Relaxed point defects in Mg3BN3 (P63/mmc)

Each is one defect in a periodic cell, named by the atoms that it adds and removes. Nearby atoms may have rearranged, and its site needn't be the most stable one. Unless it was free, the lattice is the bulk crystal's, which may come from another functional.

One interstitial Ga atom (B18GaMg54N54, charge +3), relaxed in r2SCAN:
127
Lattice="10.6048 0 0 5.3024 9.184 0 0 0 16.0057" pbc="T T T"
B 7.071 0.007 0.049
B 3.541 6.12 0.038
B 10.601 6.12 0.043
N 0.017 0.008 1.306
N 3.514 0.007 1.301
N 1.765 3.039 1.31
N 5.305 3.06 1.323
N 8.83 3.061 1.315
N 7.069 6.112 1.331
N 7.069 0.011 1.399
N 3.544 6.114 1.387
N 10.593 6.114 1.393
Mg 3.573 2.06 1.813
Mg 10.561 2.063 1.816
Mg 7.07 8.117 1.812
Mg 7.071 2.072 1.918
Mg 5.321 5.084 1.917
Mg 8.816 5.081 1.917
Mg 12.374 5.086 1.921
Mg 10.587 8.171 1.92
Mg 14.157 8.168 1.92
Ga 1.77 1.02 3.669
Mg 7.069 0.002 3.82
Mg 3.538 6.119 3.841
Mg 10.601 6.119 3.83
N 3.38 1.95 3.967
N 10.762 1.949 3.969
N 7.069 2.027 3.97
Mg 5.333 3.076 4.033
Mg 8.799 3.079 4.05
N 5.291 5.104 3.969
N 8.85 5.108 3.97
N 12.372 5.224 3.997
Mg 7.068 6.077 4.02
N 10.71 8.101 3.996
N 14.036 8.103 3.996
N 7.071 8.342 3.966
Mg 12.369 3.351 4.269
Mg 9.087 9.033 4.276
Mg 15.656 9.036 4.273
Mg 7.064 1.972 6.017
Mg 5.253 5.129 6.016
Mg 8.888 5.135 6.018
Mg 3.535 2.04 6.109
Mg 10.603 2.04 6.109
Mg 12.371 5.278 6.07
Mg 10.764 8.072 6.07
Mg 13.984 8.076 6.069
Mg 7.068 8.151 6.107
N 5.283 3.047 6.521
N 8.85 3.048 6.511
N 12.37 3.111 6.505
N 7.068 6.135 6.528
N 8.88 9.152 6.499
N 15.863 9.155 6.501
N 7.069 0.002 6.743
N 3.539 6.117 6.727
N 10.599 6.118 6.734
B 5.299 3.058 7.877
B 8.84 3.059 7.867
B 12.373 3.106 7.865
B 7.071 6.125 7.884
B 8.875 9.16 7.859
B 15.873 9.162 7.861
B 7.071 0.011 8.087
B 3.546 6.118 8.072
B 10.598 6.118 8.079
N 0.003 0.003 9.188
N 3.54 0.002 9.186
N 1.771 3.068 9.192
N 5.307 3.065 9.209
N 8.839 3.065 9.199
N 7.074 6.126 9.216
N 7.074 0.014 9.418
N 3.547 6.122 9.403
N 10.601 6.122 9.41
Mg 1.772 1.022 9.915
Mg 5.271 1.046 9.945
Mg 8.873 1.05 9.944
Mg 3.545 4.049 9.943
Mg 10.597 4.046 9.943
Mg 7.074 4.081 9.927
Mg 5.336 7.16 9.944
Mg 8.807 7.162 9.945
Mg 12.378 7.143 9.979
Mg 7.073 0.001 11.889
Mg 3.542 6.126 11.907
Mg 10.602 6.126 11.898
Mg 3.541 0.004 12.046
Mg 10.603 0.003 12.04
N 1.768 1.017 11.954
N 5.3 1.029 11.977
N 8.842 1.029 11.976
Mg 1.77 3.061 12.032
Mg 5.301 3.066 12.033
Mg 8.843 3.066 12.044
N 3.534 4.077 11.976
N 7.07 4.078 11.97
N 10.608 4.077 11.976
Mg 7.073 6.12 12.023
N 5.315 7.148 11.977
N 8.827 7.149 11.978
N 12.373 7.14 12
Mg 1.769 1.027 14.003
Mg 5.339 1.007 14.014
Mg 8.807 1.004 14.014
Mg 3.539 4.116 14.014
Mg 7.069 4.088 14.014
Mg 10.606 4.119 14.013
Mg 5.279 7.125 14.014
Mg 8.866 7.121 14.014
Mg 12.373 7.149 14.023
N 0.001 0.002 14.626
N 3.541 0.001 14.621
N 5.31 3.066 14.644
N 8.835 3.067 14.636
N 12.375 3.07 14.631
N 7.074 0.004 14.721
N 3.538 6.126 14.71
N 7.073 6.121 14.652
N 10.609 6.126 14.715
B 0.008 0.004 15.959
B 3.529 0.003 15.954
B 1.767 3.056 15.963
B 5.31 3.065 15.978
B 8.83 3.066 15.97
B 7.071 6.113 15.986

One interstitial Ga atom (B18GaMg54N54, charge +1), loosely relaxed in r2SCAN:
127
Lattice="10.6048 0 0 5.3024 9.184 0 0 0 16.0057" pbc="T T T"
B 5.293 3.056 0.045
B 8.848 3.056 0.028
B 7.07 6.134 0.046
B 10.606 6.123 0.048
B 14.139 6.124 0.036
B 12.373 9.183 0.051
N 12.371 3.21 1.132
N 8.965 9.11 1.128
N 15.781 9.111 1.133
N 5.274 3.044 1.393
N 8.866 3.043 1.375
N 10.606 6.123 1.392
N 14.137 6.124 1.381
N 7.069 6.155 1.394
N 12.372 9.181 1.395
Mg 3.441 1.987 1.796
Mg 10.695 1.991 1.798
Mg 7.072 8.272 1.795
Mg 7.076 2.038 1.933
Mg 5.292 5.108 1.933
Mg 8.844 5.099 1.932
Mg 12.376 5.095 1.941
Mg 10.595 8.169 1.941
Mg 14.151 8.165 1.941
Ga 1.767 1.02 3.341
Mg 7.069 0.014 3.895
Mg 5.275 3.045 3.892
Mg 8.863 3.046 3.921
Mg 3.548 6.115 3.916
Mg 10.592 6.116 3.898
Mg 7.07 6.153 3.891
N 7.07 2.048 3.978
N 5.31 5.099 3.978
N 8.833 5.1 3.977
N 12.372 5.192 4.016
N 10.68 8.12 4.016
N 14.064 8.121 4.016
N 3.433 1.984 4.054
N 10.71 1.981 4.058
N 7.069 8.283 4.057
Mg 12.372 3.281 4.306
Mg 9.023 9.076 4.308
Mg 15.72 9.075 4.307
Mg 7.064 2.043 6.017
Mg 5.311 5.097 6.017
Mg 8.832 5.106 6.017
Mg 3.577 2.066 6.112
Mg 10.568 2.063 6.115
Mg 12.368 5.244 6.075
Mg 7.07 8.113 6.114
Mg 10.73 8.092 6.075
Mg 14.015 8.096 6.075
N 8.881 9.157 6.546
N 15.862 9.157 6.55
N 12.372 3.113 6.551
N 7.068 0.015 6.721
N 5.311 3.066 6.673
N 8.827 3.066 6.655
N 3.547 6.114 6.706
N 7.068 6.111 6.674
N 10.59 6.115 6.719
B 12.373 3.098 7.9
B 8.869 9.166 7.894
B 15.877 9.165 7.899
B 5.313 3.067 8.017
B 8.828 3.066 7.999
B 3.547 6.116 8.048
B 7.07 6.112 8.018
B 7.07 0.013 8.063
B 10.594 6.117 8.06
N 0.001 0.001 9.229
N 3.538 0 9.225
N 1.769 3.064 9.23
N 8.842 3.061 9.335
N 7.073 0.002 9.397
N 5.302 3.061 9.353
N 3.538 6.123 9.382
N 7.071 6.126 9.354
N 10.606 6.123 9.395
Mg 1.77 1.02 9.948
Mg 5.265 1.01 9.965
Mg 8.876 1.016 9.964
Mg 3.509 4.06 9.964
Mg 7.076 4.077 9.966
Mg 10.628 4.053 9.965
Mg 12.377 7.14 9.974
Mg 5.308 7.179 9.965
Mg 8.829 7.182 9.965
Mg 7.072 0.001 11.923
Mg 5.305 3.061 11.946
Mg 3.535 6.123 11.942
Mg 7.072 6.123 11.945
Mg 10.606 6.121 11.927
N 1.766 1.021 11.956
N 5.308 1.023 11.984
N 8.833 1.026 11.984
Mg 8.835 3.063 11.971
N 3.544 4.084 11.984
N 7.068 4.083 12.003
N 10.596 4.082 11.984
N 5.304 7.133 11.984
N 8.837 7.135 11.983
N 12.371 7.143 12
Mg 3.537 -0.001 12.125
Mg 12.374 3.067 12.118
Mg 5.301 9.182 12.117
Mg 1.768 1.022 13.99
Mg 5.354 1.042 14.014
Mg 8.789 1.035 14.014
Mg 3.578 4.109 14.014
Mg 7.066 4.085 14.041
Mg 10.568 4.117 14.013
Mg 5.301 7.093 14.014
Mg 8.843 7.089 14.013
Mg 12.37 7.146 14.036
N 12.374 3.072 14.47
N 8.848 9.179 14.467
N 15.901 9.181 14.471
N 7.071 0.002 14.719
N 5.311 3.066 14.715
N 8.833 3.066 14.697
N 3.538 6.123 14.704
N 7.071 6.116 14.716
N 10.605 6.124 14.715
B 12.373 3.163 15.807
B 8.926 9.134 15.804
B 15.821 9.134 15.808

One interstitial Ga atom (B18GaMg54N54, charge +2, atomic moments summing to 0.6 μB), loosely relaxed in r2SCAN:
127
Lattice="10.6048 0 0 5.3024 9.184 0 0 0 16.0057" pbc="T T T"
B 5.303 3.06 0.015
B 3.537 6.122 0.039
B 7.071 6.121 0.024
B 10.603 6.122 0.048
B 7.071 0.003 0.051
N 12.369 3.12 1.202
N 8.888 9.151 1.194
N 15.856 9.154 1.202
N 8.847 3.052 1.347
N 7.069 0.004 1.398
N 5.289 3.051 1.365
N 3.537 6.119 1.386
N 7.068 6.132 1.375
N 10.599 6.118 1.395
Mg 3.508 2.024 1.79
Mg 10.624 2.029 1.795
Mg 7.071 8.194 1.792
Mg 7.075 2.052 1.926
Mg 5.302 5.095 1.923
Mg 8.834 5.088 1.923
Mg 12.374 5.083 1.932
Mg 10.585 8.172 1.931
Mg 14.159 8.17 1.931
Ga 1.767 1.019 3.444
Mg 7.069 0.005 3.86
Mg 5.309 3.065 3.939
Mg 3.539 6.119 3.879
Mg 7.069 6.109 3.924
Mg 10.598 6.12 3.866
N 3.421 1.973 3.997
N 7.068 2.035 3.974
N 10.721 1.974 4.001
Mg 8.824 3.066 3.974
N 5.298 5.105 3.971
N 8.844 5.106 3.972
N 12.371 5.203 4.006
N 10.692 8.113 4.005
N 14.055 8.115 4.005
N 7.07 8.296 4
Mg 12.371 3.31 4.297
Mg 9.051 9.055 4.3
Mg 15.692 9.058 4.298
Mg 7.062 2.013 6.016
Mg 5.288 5.11 6.014
Mg 8.852 5.12 6.015
Mg 10.588 2.05 6.103
Mg 3.555 2.052 6.101
Mg 12.369 5.269 6.073
Mg 7.069 8.13 6.103
Mg 10.753 8.078 6.072
Mg 13.993 8.081 6.072
N 12.371 3.115 6.52
N 8.883 9.152 6.515
N 15.86 9.153 6.518
N 5.294 3.055 6.605
N 8.841 3.055 6.582
N 7.068 6.125 6.614
N 7.068 0.013 6.727
N 3.548 6.113 6.714
N 10.589 6.114 6.723
B 8.836 3.062 7.932
B 12.373 3.105 7.874
B 8.875 9.162 7.869
B 15.873 9.162 7.872
B 5.304 3.062 7.955
B 7.07 6.119 7.964
B 7.071 0.015 8.071
B 3.55 6.115 8.057
B 10.592 6.116 8.066
N 0.001 0.001 9.2
N 3.541 0.001 9.197
N 1.77 3.068 9.203
N 5.304 3.063 9.289
N 8.842 3.063 9.267
N 7.073 6.125 9.298
N 7.074 0.01 9.403
N 3.545 6.122 9.39
N 10.601 6.121 9.399
Mg 1.772 1.021 9.926
Mg 7.077 4.076 9.945
Mg 5.266 1.026 9.954
Mg 8.877 1.033 9.953
Mg 10.616 4.047 9.953
Mg 3.524 4.054 9.955
Mg 12.378 7.141 9.967
Mg 5.321 7.174 9.955
Mg 8.819 7.177 9.955
Mg 7.072 0.005 11.898
N 1.768 1.022 11.943
Mg 3.538 6.123 11.918
Mg 10.608 6.124 11.905
N 5.302 1.026 11.977
N 8.839 1.025 11.977
Mg 5.308 3.063 11.976
Mg 8.837 3.062 12.001
N 3.542 4.079 11.979
N 7.071 4.083 11.984
N 10.598 4.079 11.977
Mg 7.072 6.123 11.963
N 5.307 7.14 11.978
N 8.835 7.138 11.978
N 12.374 7.145 11.993
Mg 0.002 0 12.085
Mg 12.374 3.067 12.083
Mg 8.841 9.183 12.094
Mg 1.768 1.024 13.98
Mg 5.352 1.028 14.007
Mg 8.794 1.023 14.008
Mg 3.564 4.115 14.009
Mg 7.067 4.088 14.02
Mg 10.584 4.122 14.007
Mg 5.294 7.102 14.009
Mg 8.852 7.098 14.008
Mg 12.372 7.147 14.022
N -0.001 -0.001 14.531
N 3.543 -0.001 14.524
N 12.375 3.069 14.531
N 7.073 0.003 14.721
N 5.313 3.068 14.687
N 8.833 3.069 14.669
N 3.539 6.125 14.709
N 7.073 6.115 14.696
N 10.607 6.126 14.718
B 12.372 3.107 15.866
B 8.878 9.161 15.859
B 15.87 9.163 15.866
B 8.838 3.061 16.004
